Relaxed structures: P2/c ScNbO4(110) on Ia-3 Lu2O3(110)

2 cells of ScNbO4(110) on 1 of Lu2O3(110), with [1-1-1] along [1-1-1]; the film is strained by +0.7% and −2.8% in the plane and +1.2% along its normal. The learned potential PET-MAD placed the film on the substrate, for up to three pairs of terminations. DFT then relaxed up to 6 Å on each side of the interface, with the rest of the substrate held and the rest of the film rigid, and the same atoms of each slab alone.

The interface (40 Lu, 20 Nb, 140 O and 20 Sc atoms), relaxed in r2SCAN+rVV10:
220
Lattice="8.8676 0 0 -2.9559 8.3605 0 0 0 50.4" pbc="T T F"
O 4.967 0.748 7.23
O 5.231 7.742 7.231
Lu 1.667 4.94 7.303
O 3.803 4.956 7.308
O -0.438 5.33 7.398
Lu 4.214 2.812 7.495
Lu -1.708 7.018 7.515
O 1.951 2.932 7.572
O 6.278 3.157 7.622
Lu 7.052 1.133 7.675
Lu 4.241 6.384 8.809
O -0.742 8.266 8.84
O 1.949 6.173 8.97
O -0.464 2.188 9.125
Lu -1.437 4.136 9.06
Lu 1.444 8.334 9.143
O 6.373 6.112 9.238
Lu 1.635 1.945 9.441
O 6.568 0.085 9.5
O 3.904 2.103 9.485
O 3.954 5.439 10.823
Lu -1.287 7.152 10.802
O 6.369 3.146 10.85
O -0.446 5.077 10.944
Lu 7.564 1.327 11.013
Lu 1.678 5.506 11.035
O 1.973 3.367 11.103
O 0.82 0.745 11.2
O 0.807 7.6 11.186
Lu 4.249 3.291 11.251
O 3.788 8.356 12.524
Lu 7.194 4.319 12.604
O -2.252 6.504 12.609
O 3.659 1.77 12.759
Lu 1.478 2.09 12.844
Lu 4.434 6.27 12.844
O -0.704 2.41 12.929
O 2.252 6.037 13.079
Lu 1.674 8.222 13.084
O 5.079 4.185 13.164
Lu 7.586 0.906 14.414
O 2.123 3.41 14.49
O -0.832 4.946 14.498
O 0.971 0.819 14.575
Lu 4.238 2.858 14.654
Lu -1.674 7.038 14.654
O 0.449 7.459 14.733
O 5.463 1.048 14.818
O 4.941 7.134 14.81
Lu 1.282 5.364 14.894
O 5.208 4.094 16.145
O 7.896 2.046 16.229
Lu 1.282 2.229 16.224
O 2.507 6.411 16.38
Lu 4.434 0 16.465
O 3.405 1.95 16.549
Lu -1.478 4.18 16.465
Lu 4.63 6.132 16.704
O -1.985 6.315 16.699
O 0.703 4.267 16.784
Lu 4.63 2.997 18.035
O 0.971 1.226 18.119
O 0.449 7.312 18.111
O 5.463 0.901 18.196
Lu 7.586 1.322 18.275
Lu 1.674 5.503 18.275
O 6.744 3.414 18.43
O 3.788 4.951 18.438
O 4.941 7.541 18.354
Lu -1.674 7.454 18.515
O 0.854 4.179 19.778
Lu 4.231 0.139 19.858
O 3.646 2.332 19.851
O 6.636 5.931 19.975
Lu 1.472 2.094 20.072
Lu 4.446 6.26 20.094
O 2.254 6.598 20.184
O 8.171 1.862 20.296
Lu -1.273 4.029 20.317
O 2.118 0.008 20.395
Lu 1.688 5.103 21.683
O 5.15 7.54 21.707
O 5.019 0.793 21.771
O 3.912 4.991 21.8
Lu 4.193 2.859 21.879
Lu -1.634 7.008 21.861
O 6.339 3.266 21.983
O -0.443 5.184 22.024
Lu 7.158 1.135 22.059
O 1.914 2.917 22.087
O -0.588 8.157 23.353
O 2.038 6.204 23.583
Lu 4.294 6.322 23.561
O -0.591 2.123 23.712
Lu -1.403 4.142 23.678
O 3.722 8.335 23.738
O 6.458 6.122 23.827
Lu 4.537 0.008 23.868
Lu 1.561 1.769 23.917
O 3.796 2.143 23.93
O 3.776 4.593 24.873
O -0.224 5.281 24.987
O 0.656 0.276 25.238
Nb -1.239 7.053 25.24
Sc 7.497 0.864 25.354
Sc 1.732 5.17 25.36
Nb 4.601 2.995 25.524
O 5.407 1.147 25.604
O 6.369 3.66 25.565
O 1.576 3.054 25.713
O 0.499 7.732 25.725
O 4.462 7.134 25.855
O -1.77 6.46 26.95
O 8.193 1.891 27.072
O 3.852 2.459 27.127
O 2.349 5.916 27.104
Sc 4.124 0.383 27.42
Nb 1.138 2.461 27.517
Sc 7.033 4.448 27.495
Nb 4.141 6.61 27.58
O 4.935 4.885 27.712
O 1.951 0.795 27.752
O 0.172 4.386 27.759
O 6.076 0.095 27.923
O 6.309 2.862 28.682
O 2.233 3.547 28.748
O 0.496 7.105 28.66
O 5.323 7.749 28.671
Sc -1.541 7.518 28.928
Nb 7.266 1.264 28.974
Sc 4.248 3.371 29.026
Nb 1.347 5.453 28.966
O 0.146 1.998 29.435
O 4.131 1.336 29.537
O -1.764 5.485 29.515
O 3.133 6.094 29.471
O 6.769 0.666 30.667
O 0.857 4.847 30.667
O 1.901 0.025 30.761
O 4.857 4.205 30.761
Nb 3.638 0.761 31.239
Nb 6.594 4.941 31.239
Sc 0.667 2.832 31.257
Sc 3.623 7.013 31.257
O 2.671 2.633 31.532
O 7.481 3.299 31.502
O 5.627 6.814 31.532
O 1.569 7.479 31.502
O 0.036 1.19 32.418
O 4.844 1.853 32.388
O 2.992 5.37 32.418
O -1.068 6.033 32.388
Sc 6.848 1.658 32.661
Nb 3.878 3.729 32.681
Sc 0.937 5.838 32.661
Nb -2.034 7.909 32.681
O 2.657 0.281 33.16
O 5.613 4.461 33.16
O 0.75 3.823 33.257
O 3.705 8.004 33.257
O 3.366 3.141 34.384
O -2.546 7.321 34.384
O 7.366 2.5 34.478
O 1.455 6.68 34.478
Sc 3.176 1.127 34.974
Nb 0.235 3.236 34.956
Sc 6.132 5.307 34.974
Nb 3.191 7.416 34.956
O 5.18 0.928 35.249
O 1.122 1.594 35.219
O -0.731 5.108 35.249
O 4.078 5.774 35.219
O 7.353 0.148 36.105
O 5.502 3.664 36.135
O 1.441 4.328 36.105
O -0.41 7.845 36.135
Nb 6.387 2.023 36.398
Sc 3.446 4.133 36.378
Nb 0.475 6.204 36.398
Sc -2.466 8.313 36.378
O -0.745 2.756 36.877
O 2.211 6.936 36.877
O 3.259 2.118 36.974
O 6.215 6.298 36.974
O 5.864 1.398 38.082
O -0.047 5.578 38.082
O 1.02 0.798 38.197
O 3.976 4.979 38.197
Nb 2.743 1.544 38.67
Sc -0.246 3.574 38.702
Nb 5.699 5.724 38.67
Sc 2.71 7.754 38.702
O 6.542 4.065 38.944
O 0.63 8.246 38.944
O 1.756 3.397 38.994
O 4.712 7.577 38.994
O 8.011 1.917 39.818
O 3.974 2.649 39.79
O 2.099 6.097 39.818
O -1.938 6.829 39.79
Sc 5.959 2.332 40.039
Sc 0.047 6.512 40.039
Nb 0.073 0.303 40.113
Nb 3.029 4.483 40.113
O 5.591 0.38 40.668
O 1.759 1.159 40.666
O -0.321 4.56 40.668
O 4.715 5.34 40.666
O 2.614 3.955 41.818
O 5.57 8.136 41.818
O 6.453 2.837 41.917
O 0.542 7.018 41.917
Nb -1.074 3.999 42.301
Nb 1.882 8.179 42.301
Sc 2.076 2.158 42.396
Sc 5.032 6.338 42.396
O 3.786 1.213 43.029
O 6.742 5.393 43.029
O 0.309 2.991 43.082
O 3.265 7.172 43.082

The strained slab of P2/c ScNbO4(110) alone (20 Nb, 80 O and 20 Sc atoms), relaxed in r2SCAN+rVV10:
120
Lattice="8.8676 0 0 -2.9559 8.3605 0 0 0 32" pbc="T T F"
O 3.787 3.958 6.728
O -2.125 8.137 6.727
O 6.215 1.548 6.781
O 0.303 5.729 6.781
Sc 7.937 0.618 7.403
Sc 2.026 4.798 7.403
Nb 5.163 2.938 7.505
Nb -0.749 7.118 7.504
O 6.503 4.086 7.916
O 0.592 8.267 7.916
O 1.475 3.012 8.012
O 4.43 7.192 8.012
O 4.417 2.385 9.141
O -1.495 6.565 9.141
O 8.249 1.593 9.157
O 2.337 5.773 9.157
Nb 1.067 2.468 9.717
Nb 4.023 6.648 9.717
Sc 4.044 0.44 9.782
Sc 7 4.62 9.782
O 6.024 0.119 10.039
O 1.997 0.85 10.004
O 0.113 4.3 10.039
O 4.952 5.03 10.004
O 2.339 3.546 10.833
O 5.295 7.726 10.833
O 6.424 2.888 10.879
O 0.512 7.068 10.879
Nb 7.258 1.223 11.139
Sc 4.34 3.38 11.114
Nb 1.346 5.403 11.139
Sc -1.572 7.561 11.114
O 0.118 1.974 11.62
O 3.073 6.155 11.62
O 4.144 1.377 11.736
O -1.767 5.557 11.736
O 6.751 0.655 12.847
O 0.839 4.835 12.847
O 1.884 0.014 12.941
O 4.84 4.194 12.941
Nb 3.62 0.749 13.419
Sc 0.649 2.821 13.437
Nb 6.576 4.929 13.419
Sc 3.605 7.001 13.437
O 2.654 2.622 13.712
O 7.463 3.288 13.682
O 5.61 6.802 13.712
O 1.551 7.468 13.682
O 0.019 1.178 14.598
O 4.826 1.842 14.568
O 2.975 5.359 14.598
O -1.086 6.022 14.568
Sc 6.831 1.646 14.841
Sc 0.919 5.827 14.841
Nb 3.86 3.717 14.861
Nb -2.052 7.898 14.861
O 2.64 0.27 15.339
O 5.596 4.45 15.339
O 0.732 3.812 15.436
O 3.688 7.992 15.436
O 3.348 3.13 16.564
O -2.563 7.31 16.564
O 7.349 2.489 16.658
O 1.437 6.669 16.658
Nb 0.218 3.224 17.136
Nb 3.173 7.404 17.136
Sc 3.159 1.116 17.154
Sc 6.115 5.296 17.154
O 5.163 0.917 17.429
O 1.105 1.583 17.399
O -0.749 5.097 17.429
O 4.06 5.763 17.399
O 7.335 0.136 18.285
O 5.484 3.653 18.315
O 1.423 4.317 18.285
O -0.428 7.833 18.315
Nb 6.369 2.012 18.578
Sc 3.428 4.121 18.558
Nb 0.457 6.192 18.578
Sc -2.483 8.302 18.558
O -0.763 2.744 19.057
O 2.193 6.925 19.057
O 3.241 2.107 19.154
O 6.197 6.287 19.154
O 5.847 1.387 20.262
O -0.065 5.567 20.262
O 1.002 0.787 20.377
O 3.958 4.967 20.377
Nb 2.726 1.533 20.85
Nb 5.682 5.713 20.85
Sc -0.263 3.562 20.882
Sc 2.693 7.742 20.882
O 6.524 4.054 21.123
O 0.612 8.234 21.123
O 1.739 3.385 21.174
O 4.695 7.566 21.174
O 7.993 1.905 21.998
O 3.956 2.637 21.97
O 2.081 6.086 21.998
O -1.956 6.817 21.97
Sc 5.941 2.32 22.219
Sc 0.029 6.501 22.219
Nb 0.056 0.292 22.293
Nb 3.011 4.472 22.293
O 5.573 0.369 22.848
O 1.742 1.148 22.846
O -0.339 4.549 22.848
O 4.698 5.328 22.846
O 2.597 3.944 23.998
O 5.553 8.124 23.998
O 6.436 2.826 24.097
O 0.524 7.006 24.097
Nb -1.091 3.987 24.481
Nb 1.864 8.168 24.481
Sc 2.058 2.146 24.576
Sc 5.014 6.326 24.576
O 3.769 1.201 25.209
O 6.725 5.381 25.209
O 0.292 2.98 25.262
O 3.248 7.16 25.262

The interface (40 Lu, 20 Nb, 140 O and 20 Sc atoms), relaxed in r2SCAN+rVV10:
220
Lattice="8.8676 0 0 -2.9559 8.3605 0 0 0 50.4" pbc="T T F"
O 0.826 4.126 7.128
O 3.718 2.289 7.212
Lu 4.181 0.213 7.359
O 6.438 5.718 7.351
O 2.374 6.754 7.369
Lu 1.488 2.146 7.533
Lu 4.46 6.322 7.569
O 8.203 1.874 7.72
Lu -1.201 4.028 7.711
O 2.187 0.006 7.752
Lu 1.667 5.172 8.8
O 5.077 0.771 9.14
O 3.911 5.049 9.111
Lu -1.661 7.018 9.13
O 5.08 7.588 9.082
Lu 4.254 2.891 9.215
O 1.996 2.998 9.41
O 6.369 3.281 9.378
O -0.438 5.22 9.367
Lu 7.225 1.225 9.474
O -0.718 8.261 10.73
O 1.968 6.208 10.808
Lu 4.228 6.411 10.857
O -0.435 2.232 11.003
Lu -1.466 4.191 11.074
O 6.359 6.129 11.15
Lu 1.472 8.357 11.089
Lu 1.685 1.959 11.302
O 3.935 2.155 11.309
O 6.63 0.071 11.414
O 6.361 3.132 12.736
O 3.927 5.407 12.744
Lu -1.282 7.177 12.66
O -0.449 5.082 12.821
Lu 7.586 1.322 12.9
Lu 1.674 5.503 12.9
O 1.985 3.361 12.979
O 0.832 0.77 13.064
Lu 4.238 3.274 13.14
O 0.832 7.595 13.056
O 3.788 8.356 14.39
Lu 7.194 4.319 14.47
O -2.252 6.504 14.475
O 3.659 1.77 14.625
Lu 1.478 2.09 14.71
Lu 4.434 6.27 14.71
O -0.704 2.41 14.795
O 2.252 6.037 14.945
O 5.079 4.185 15.03
Lu 1.674 8.222 14.95
Lu 7.586 0.906 16.28
O 0.971 0.819 16.441
O 2.123 3.41 16.357
O -0.832 4.946 16.364
Lu 4.238 2.858 16.52
Lu -1.674 7.038 16.52
O 0.449 7.459 16.599
O 5.463 1.048 16.684
O 4.941 7.134 16.676
Lu 1.282 5.364 16.761
O 5.208 4.094 18.011
O 7.896 2.046 18.096
Lu 1.282 2.229 18.09
O 2.507 6.411 18.246
Lu 4.434 0 18.331
Lu -1.478 4.18 18.331
O 3.405 1.95 18.416
Lu 4.63 6.132 18.571
O -1.985 6.315 18.566
O 0.703 4.267 18.651
O 0.977 1.185 19.949
Lu 4.635 2.983 19.91
O 0.444 7.345 20.009
O 5.457 0.89 20.082
Lu 7.58 1.294 20.115
Lu 1.674 5.525 20.145
O 4.935 7.514 20.23
O 6.746 3.4 20.261
O 3.778 4.931 20.291
Lu -1.677 7.442 20.394
O 0.845 4.207 21.612
Lu 4.244 0.146 21.767
O 3.696 2.324 21.757
Lu 1.495 2.11 21.864
O 6.61 5.96 21.884
Lu 4.404 6.223 21.941
O 2.249 6.595 22.02
O 8.193 1.825 22.117
Lu -1.262 4.037 22.115
O 2.122 0.015 22.356
O 5.005 7.568 23.522
O 6.343 3.246 23.6
Lu 1.606 5.132 23.597
O 5.05 0.797 23.759
O 1.878 2.983 23.754
O 3.859 5.039 23.775
Lu -1.726 6.992 23.773
Lu 7.188 1.181 23.911
Lu 4.223 2.86 23.873
O -0.538 5.206 23.915
O 2.258 6.686 24.94
O -0.419 2.411 25.116
O 6.016 5.867 25.238
Sc 7.181 4.165 25.339
Nb 4.187 6.453 25.309
O 3.147 1.7 25.417
Sc 4.32 0.002 25.586
Nb 1.446 2.509 25.679
O -0.608 7.552 25.759
O 4.21 8.321 25.848
O 5.291 3.354 25.941
O 1.504 4.32 25.945
O 3.865 5.736 27.045
O 4.986 0.946 27.25
O 0.888 1.483 27.194
O -1.011 5.095 27.159
Nb -0.955 6.977 27.538
Sc 7.882 0.721 27.632
Nb 4.952 2.85 27.674
Sc 2.064 4.983 27.776
O 1.188 6.816 27.759
O 7.086 2.578 27.897
O 3.072 3.08 27.865
O 6.089 7.288 27.855
O 2.659 0.109 28.742
O 5.595 4.328 28.8
O 3.625 7.921 28.849
O 0.689 3.768 28.86
Sc 4.79 6.178 29.041
Sc 1.779 1.912 29.077
Nb -1.15 4.045 29.083
Nb 1.776 8.236 29.085
O -1.05 5.939 29.529
O 4.803 1.747 29.588
O -0.076 1.123 29.66
O 2.933 5.344 29.667
O 7.296 3.363 30.783
O 1.384 7.543 30.783
O 2.402 2.741 30.877
O 5.358 6.921 30.877
Nb 8.428 0.443 31.355
Sc 5.46 2.513 31.373
Nb 2.517 4.623 31.355
Sc -0.452 6.693 31.373
O 1.649 0.156 31.648
O 6.585 0.732 31.618
O 4.605 4.336 31.648
O 0.673 4.912 31.618
O 4.122 1.371 32.534
O 0.189 1.944 32.505
O -1.79 5.551 32.534
O 3.145 6.124 32.505
Nb 2.279 1.658 32.798
Sc -0.663 3.769 32.777
Nb 5.235 5.838 32.798
Sc 2.292 7.949 32.777
O 2.391 3.539 33.276
O 5.347 7.719 33.276
O 6.367 2.921 33.373
O 0.455 7.101 33.373
O 1.896 0.98 34.5
O 4.852 5.16 34.5
O 5.87 0.358 34.594
O -0.042 4.538 34.594
Sc 0.06 0.13 35.09
Nb 5.984 2.24 35.072
Sc 3.016 4.31 35.09
Nb 0.072 6.42 35.072
O 4.141 2.529 35.335
O -1.771 6.709 35.335
O 8.072 1.953 35.365
O 2.16 6.133 35.365
O 6.612 3.741 36.222
O 0.701 7.921 36.222
O 1.677 3.168 36.252
O 4.633 7.348 36.252
Sc 2.804 1.386 36.494
Nb -0.165 3.455 36.515
Sc 5.76 5.566 36.494
Nb 2.791 7.636 36.515
O 5.859 1.156 36.993
O -0.053 5.336 36.993
O 0.967 0.538 37.09
O 3.923 4.718 37.09
O -0.58 2.755 38.199
O 2.376 6.935 38.199
O 3.425 2.168 38.313
O 6.381 6.348 38.313
Sc 6.463 1.9 38.818
Nb 3.554 4.041 38.786
Sc 0.551 6.08 38.818
Nb -2.358 8.221 38.786
O 7.62 0.102 39.06
O 5.629 3.728 39.11
O 1.709 4.282 39.06
O -0.283 7.908 39.11
O 5.105 0.771 39.934
O 1.229 1.389 39.906
O -0.807 4.951 39.934
O 4.185 5.569 39.906
Nb 3.274 1.11 40.23
Sc 0.268 3.155 40.155
Nb 6.229 5.29 40.23
Sc 3.224 7.335 40.155
O 7.419 2.157 40.784
O 3.519 2.985 40.782
O 1.507 6.338 40.784
O -2.393 7.165 40.782
O 2.914 0.543 41.934
O 5.87 4.723 41.934
O 0.58 3.79 42.033
O 3.536 7.97 42.033
Nb 7.14 1.26 42.417
Nb 1.228 5.441 42.417
Sc 4.354 3.616 42.513
Sc -1.557 7.796 42.513
O -0.063 0.734 43.145
O 2.893 4.914 43.145
O 5.729 2.229 43.198
O -0.182 6.409 43.198
